Relaxed structures from a DFT study of the aqueous equilibrium [Ru(NH3)4(H2O)2]³⁺ ⇌ [Ru(NH3)4(OH)(H2O)]²⁺ + H⁺

They can include metastable forms and fragments. Learned potentials proposed many of the starting structures.

A dissolved species (16 H, 4 N, 2 O and 1 Ru atoms, charge +3, doublet), relaxed in B3LYP-D4 in a continuum of water:
23
pbc="F F F"
Ru 0.1 -0.023 -0.012
N -0.367 -2.083 0.154
H 0.311 -2.589 0.734
H -1.29 -2.269 0.559
H -0.358 -2.544 -0.762
N -1.522 0.259 -1.274
H -1.347 -0.215 -2.169
H -2.397 -0.131 -0.907
H -1.705 1.242 -1.502
N -1.138 0.391 1.601
H -0.568 0.657 2.413
H -1.708 -0.408 1.9
H -1.782 1.171 1.431
N 0.596 2.03 -0.181
H -0.203 2.637 -0.394
H 1.005 2.39 0.688
H 1.292 2.198 -0.915
O 1.711 -0.249 1.297
O 1.29 -0.488 -1.663
H 2.585 0.066 1.007
H 1.85 -1.09 1.765
H 1.975 -1.17 -1.557
H 1.67 0.219 -2.214

A dissolved species (16 H, 4 N, 2 O and 1 Ru atoms, charge +3, doublet), relaxed in B3LYP-D4 in a continuum of water:
23
pbc="F F F"
Ru -0.002 -0.109 0.015
N -0.301 1.566 1.201
H -0.698 1.28 2.104
H -0.958 2.242 0.795
H 0.562 2.079 1.414
N -2.065 -0.158 -0.474
H -2.287 -0.874 -1.174
H -2.416 0.729 -0.849
H -2.645 -0.371 0.345
N 2.063 -0.066 0.504
H 2.633 -0.525 -0.214
H 2.265 -0.553 1.383
H 2.44 0.882 0.605
N 0.337 1.154 -1.593
H 0.954 1.944 -1.372
H -0.521 1.547 -1.996
H 0.796 0.631 -2.349
O 0.357 -1.751 -1.217
O -0.4 -1.326 1.656
H -0.37 -2.175 -1.704
H -0.988 -2.093 1.542
H 0.306 -1.591 2.27
H 0.939 -2.461 -0.892

A dissolved species (16 H, 4 N, 2 O and 1 Ru atoms, charge +3, doublet), relaxed in B3LYP-D4 in a continuum of water:
23
pbc="F F F"
Ru 0.015 0.102 -0.097
N -1.285 -0.939 1.134
H -1.008 -0.909 2.122
H -2.22 -0.517 1.086
H -1.394 -1.928 0.884
N 1.567 -1.078 0.603
H 2.453 -0.747 0.203
H 1.678 -1.033 1.623
H 1.482 -2.07 0.356
N 0.381 1.51 1.449
H 1.196 2.099 1.251
H -0.408 2.149 1.593
H 0.56 1.07 2.358
N -0.343 -1.313 -1.641
H 0.364 -1.268 -2.382
H -1.248 -1.169 -2.101
H -0.343 -2.281 -1.305
O 1.369 1.125 -1.304
O -1.543 1.274 -0.816
H -2.318 0.859 -1.233
H 1.433 0.925 -2.254
H -1.861 2.049 -0.321
H 1.473 2.088 -1.206

A dissolved species (16 H, 4 N, 2 O and 1 Ru atoms, charge +3, doublet), relaxed in B3LYP-D4 in a continuum of water:
23
pbc="F F F"
Ru 0 0 -0.001
N 1.405 -1.39 0.751
H 2.288 -0.932 0.999
H 1.096 -1.892 1.589
H 1.639 -2.106 0.054
N -1.404 1.393 -0.75
H -1.087 1.913 -1.574
H -2.28 0.932 -1.018
H -1.655 2.094 -0.044
N -1.435 -0.715 1.378
H -2.319 -0.947 0.912
H -1.148 -1.556 1.887
H -1.663 -0.01 2.088
N 1.434 0.714 -1.381
H 2.306 0.978 -0.91
H 1.136 1.534 -1.917
H 1.688 -0.005 -2.068
O -0.684 -1.356 -1.35
O 0.684 1.354 1.351
H -0.613 -1.203 -2.308
H 0.632 2.312 1.186
H 0.613 1.2 2.309
H -0.631 -2.313 -1.184

A dissolved species (16 H, 4 N, 2 O and 1 Ru atoms, charge +3, doublet), relaxed in B3LYP-D4 in a continuum of water:
23
pbc="F F F"
Ru 0 0.081 -0.067
N -1.25 -1.022 -1.375
H -0.739 -1.339 -2.206
H -1.657 -1.862 -0.951
H -2.037 -0.462 -1.72
N 1.249 1.199 1.233
H 1.999 1.684 0.729
H 1.705 0.633 1.956
H 0.721 1.925 1.728
N -1.144 -0.541 1.547
H -1.728 0.239 1.873
H -1.788 -1.308 1.326
H -0.585 -0.841 2.353
N 1.207 -1.583 0.205
H 0.678 -2.444 0.38
H 1.881 -1.485 0.972
H 1.761 -1.75 -0.644
O -1.215 1.764 -0.262
O 1.147 0.638 -1.719
H -0.797 2.614 -0.488
H 0.687 0.975 -2.508
H -2.056 1.719 -0.749
H 1.958 1.165 -1.613

A dissolved species (16 H, 4 N, 2 O and 1 Ru atoms, charge +3, doublet), relaxed in B3LYP-D4 in a continuum of water:
23
pbc="F F F"
Ru 0.026 0.078 -0.062
N -0.724 -1.839 -0.321
H -0.015 -2.576 -0.242
H -1.475 -2.075 0.338
H -1.128 -1.926 -1.262
N -1.942 0.862 -0.003
H -2.523 0.466 0.743
H -2.443 0.683 -0.88
H -1.953 1.879 0.13
N 2.001 -0.688 -0.135
H 2.385 -0.682 -1.086
H 2.087 -1.652 0.205
H 2.643 -0.127 0.435
N -0.03 -0.216 1.991
H 0.282 -1.15 2.278
H -0.956 -0.069 2.405
H 0.6 0.453 2.449
O 0.832 1.977 0.243
O 0.017 0.345 -2.132
H -0.235 1.216 -2.484
H 1.542 2.279 -0.35
H 0.754 0.018 -2.676
H 0.256 2.742 0.415

A dissolved species (16 H, 4 N, 2 O and 1 Ru atoms, charge +3, doublet), relaxed in B3LYP-D4 in a continuum of water:
23
pbc="F F F"
Ru 0.055 0.111 -0.061
N -0.748 -1.786 -0.294
H -1.109 -1.891 -1.25
H -0.067 -2.541 -0.159
H -1.536 -1.975 0.335
N -1.9 0.935 0.016
H -2.497 0.505 0.731
H -2.399 0.826 -0.874
H -1.891 1.94 0.216
N 2.013 -0.697 -0.145
H 2.364 -0.763 -1.107
H 2.088 -1.638 0.255
H 2.686 -0.115 0.365
N -0.002 -0.161 1.994
H 0.6 0.538 2.446
H 0.348 -1.078 2.291
H -0.935 -0.048 2.405
O 0.9 1.991 0.231
O 0.128 0.385 -2.127
H 0.575 -0.271 -2.69
H 1.643 2.264 -0.335
H -0.655 0.694 -2.615
H 0.34 2.774 0.37

A dissolved species (16 H, 4 N, 2 O and 1 Ru atoms, charge +3, doublet), relaxed in B3LYP-D4 in a continuum of water:
23
pbc="F F F"
Ru -0.021 0.018 -0.008
N 1.954 -0.308 -0.695
H 2.079 -1.267 -1.037
H 2.246 0.311 -1.457
H 2.639 -0.183 0.059
N -1.994 0.343 0.681
H -2.272 -0.259 1.462
H -2.126 1.31 0.999
H -2.683 0.19 -0.063
N 0.233 -1.506 1.438
H 1.005 -1.29 2.078
H -0.59 -1.677 2.024
H 0.467 -2.403 0.998
N -0.272 1.54 -1.456
H 0.547 1.699 -2.05
H -1.052 1.33 -2.088
H -0.492 2.441 -1.017
O -0.743 -1.33 -1.346
O 0.631 1.42 1.309
H -1.208 -2.136 -1.061
H 0.51 1.322 2.269
H 1.433 1.947 1.148
H -0.289 -1.513 -2.187

A dissolved species with 12 outer waters (40 H, 4 N, 14 O and 1 Ru atoms, charge +3, doublet), relaxed in B3LYP-D4 in a continuum of water:
59
pbc="F F F"
Ru 0.294 -0.23 0.875
N -0.823 -1.451 2.142
H -0.619 -1.335 3.146
H -1.821 -1.258 2.014
H -0.674 -2.444 1.909
N 1.896 -1.513 1.242
H 2.634 -1.365 0.547
H 2.313 -1.379 2.174
H 1.601 -2.498 1.175
N 0.861 1.03 2.495
H 1.315 1.889 2.174
H 0.056 1.326 3.054
H 1.515 0.569 3.14
N -0.31 -1.444 -0.748
H -0.225 -0.956 -1.641
H -1.291 -1.728 -0.678
H 0.222 -2.312 -0.854
O 1.478 0.898 -0.375
O -1.361 0.96 0.57
H -1.825 0.888 -0.309
H 1.371 0.82 -1.365
H -1.26 1.937 0.759
H 1.588 1.869 -0.177
O -1.924 3.641 -1.813
H -1.733 3.765 -0.854
H -2.555 4.336 -2.055
O 0.752 3.65 -2.659
H 0.916 2.709 -2.89
H -0.214 3.695 -2.479
O 1.202 0.896 -3.024
H 0.407 0.421 -3.376
H 1.958 0.577 -3.541
O 1.54 3.539 -0.096
H 1.346 3.707 -1.061
H 2.331 4.052 0.129
O -1.011 3.573 0.803
H -0.044 3.701 0.638
H -1.238 4.099 1.585
O 0.303 -4.067 1.169
H 0.264 -4.286 0.21
H 0.432 -4.912 1.623
O -2.528 0.997 -1.839
H -2.42 1.979 -1.936
H -3.485 0.839 -1.815
O 2.471 -0.96 4.106
H 1.625 -1.143 4.576
H 3.143 -0.871 4.797
O 0.291 -4.469 -1.579
H -0.253 -4.003 -2.261
H 1.179 -4.53 -1.961
O -1.116 -0.375 -3.729
H -1.717 0.12 -3.115
H -1.411 -0.147 -4.624
O -0.097 -1.322 5.062
H -0.319 -2.124 5.562
H -0.418 -0.59 5.612
O -1.23 -3.174 -3.488
H -1.215 -2.19 -3.539
H -2.168 -3.406 -3.412

A dissolved species (15 H, 4 N, 2 O and 1 Ru atoms, charge +2, doublet), relaxed in B3LYP-D4 in a continuum of water:
22
pbc="F F F"
Ru -0.16 -0.008 0.019
N -0.638 1.82 0.99
H 0.092 2.122 1.644
H -0.791 2.606 0.351
H -1.498 1.727 1.54
N -0.469 0.924 -1.866
H 0.347 0.842 -2.481
H -1.25 0.486 -2.363
H -0.687 1.923 -1.81
N 0.342 -1.828 -0.957
H 0.637 -2.578 -0.324
H 1.107 -1.706 -1.629
H -0.449 -2.199 -1.492
N 0.204 -0.923 1.899
H 0.532 -1.892 1.84
H 0.913 -0.414 2.436
H -0.64 -0.939 2.48
O 1.88 0.602 -0.007
O -2.034 -0.484 0.075
H 2.143 1.399 -0.496
H 2.58 -0.057 -0.143
H -2.163 -1.422 0.294

A dissolved species (15 H, 4 N, 2 O and 1 Ru atoms, charge +2, doublet), relaxed in B3LYP-D4 in a continuum of water:
22
pbc="F F F"
Ru 0.059 0.265 -0.02
N -0.901 0.999 1.72
H -1.375 1.886 1.526
H -0.229 1.181 2.472
H -1.612 0.369 2.105
N 0.215 -1.666 0.902
H -0.537 -1.825 1.581
H 0.16 -2.444 0.237
H 1.091 -1.783 1.42
N 1.067 -0.543 -1.704
H 0.562 -1.303 -2.172
H 1.22 0.182 -2.411
H 1.993 -0.913 -1.466
N -1.759 -0.272 -0.888
H -1.674 -1.001 -1.603
H -2.438 -0.622 -0.204
H -2.205 0.53 -1.347
O 1.912 0.858 0.931
O 0.023 2.047 -0.816
H 2.22 1.721 0.607
H 2.659 0.252 0.791
H -0.452 2.082 -1.662

A dissolved species (15 H, 4 N, 2 O and 1 Ru atoms, charge +2, doublet), relaxed in B3LYP-D4 in a continuum of water:
22
pbc="F F F"
Ru 0.065 -0.043 -0.14
N -1.62 -0.272 -1.414
H -2.027 -1.212 -1.405
H -1.372 -0.076 -2.388
H -2.381 0.372 -1.174
N 0.152 2.025 -0.612
H -0.726 2.502 -0.381
H 0.307 2.178 -1.613
H 0.892 2.538 -0.124
N 1.73 0.192 1.157
H 1.523 -0.119 2.112
H 2.069 1.156 1.238
H 2.53 -0.367 0.843
N -0.053 -2.103 0.369
H -0.138 -2.252 1.38
H 0.795 -2.598 0.075
H -0.839 -2.598 -0.062
O -1.277 0.436 1.444
O 1.216 -0.502 -1.626
H -0.95 0.914 2.224
H 2.002 0.068 -1.665
H -1.899 -0.237 1.765

A dissolved species (15 H, 4 N, 2 O and 1 Ru atoms, charge +2, doublet), relaxed in B3LYP-D4 in a continuum of water:
22
pbc="F F F"
Ru -0.216 -0.122 0.063
N 0.564 -2.098 0.124
H -0.146 -2.774 -0.173
H 0.861 -2.386 1.062
H 1.375 -2.243 -0.485
N 1.741 0.691 0.382
H 1.901 0.821 1.386
H 2.498 0.087 0.047
H 1.886 1.609 -0.05
N -1.038 1.84 -0.003
H -1.975 1.863 -0.418
H -1.13 2.259 0.928
H -0.47 2.494 -0.552
N 0.173 -0.026 -1.98
H 0.958 -0.616 -2.274
H 0.377 0.923 -2.31
H -0.646 -0.347 -2.505
O -1.964 -0.947 -0.234
O -0.436 -0.126 2.176
H -2.678 -0.3 -0.35
H -1.174 0.388 2.546
H -0.461 -0.991 2.62

A dissolved species with 12 outer waters (39 H, 4 N, 14 O and 1 Ru atoms, charge +2, doublet), relaxed in B3LYP-D4 in a continuum of water:
58
pbc="F F F"
Ru -0.261 -0.645 0.906
N -1.265 0.08 2.631
H -1.155 1.095 2.708
H -0.893 -0.318 3.497
H -2.274 -0.096 2.632
N -0.162 -2.612 1.704
H -0.521 -2.691 2.66
H -0.683 -3.288 1.127
H 0.809 -2.94 1.731
N 0.797 -1.335 -0.81
H 0.224 -1.892 -1.449
H 1.175 -0.562 -1.363
H 1.598 -1.917 -0.55
N -2.049 -1.11 -0.048
H -2.165 -2.128 -0.146
H -2.877 -0.74 0.436
H -2.052 -0.729 -1.007
O 1.552 -0.31 1.962
O -0.33 1.23 0.225
H 1.803 0.645 1.929
H 2.324 -0.835 1.582
H -0.045 1.314 -0.708
O -3.143 2.414 -2.292
H -4.061 2.635 -2.51
H -3.074 2.453 -1.301
O -0.93 3.812 -3.171
H -0.771 4.557 -2.571
H -1.789 3.426 -2.876
O 5.464 -2.541 2.66
H 5.269 -3.365 3.135
H 5.606 -1.886 3.361
O -2.682 2.369 0.369
H -1.755 1.968 0.352
H -2.595 3.229 0.807
O 1.805 2.314 1.345
H 0.902 2.099 0.975
H 1.712 3.122 1.872
O 3.421 -1.807 0.921
H 3.848 -1.334 0.162
H 4.149 -2.059 1.533
O -1.836 -4.117 -0.254
H -2.492 -4.792 -0.022
H -1.395 -4.461 -1.046
O 2.876 1.808 -1.229
H 2.609 2.063 -0.32
H 2.028 1.644 -1.697
O -1.895 0.024 -2.805
H -2.21 -0.431 -3.599
H -2.454 0.834 -2.719
O 4.451 -0.4 -1.177
H 4.331 -0.857 -2.023
H 3.864 0.4 -1.227
O 0.444 1.484 -2.549
H -0.281 0.849 -2.751
H 0.06 2.363 -2.778
O -4.193 0.386 1.508
H -5.093 0.403 1.151
H -3.743 1.175 1.118
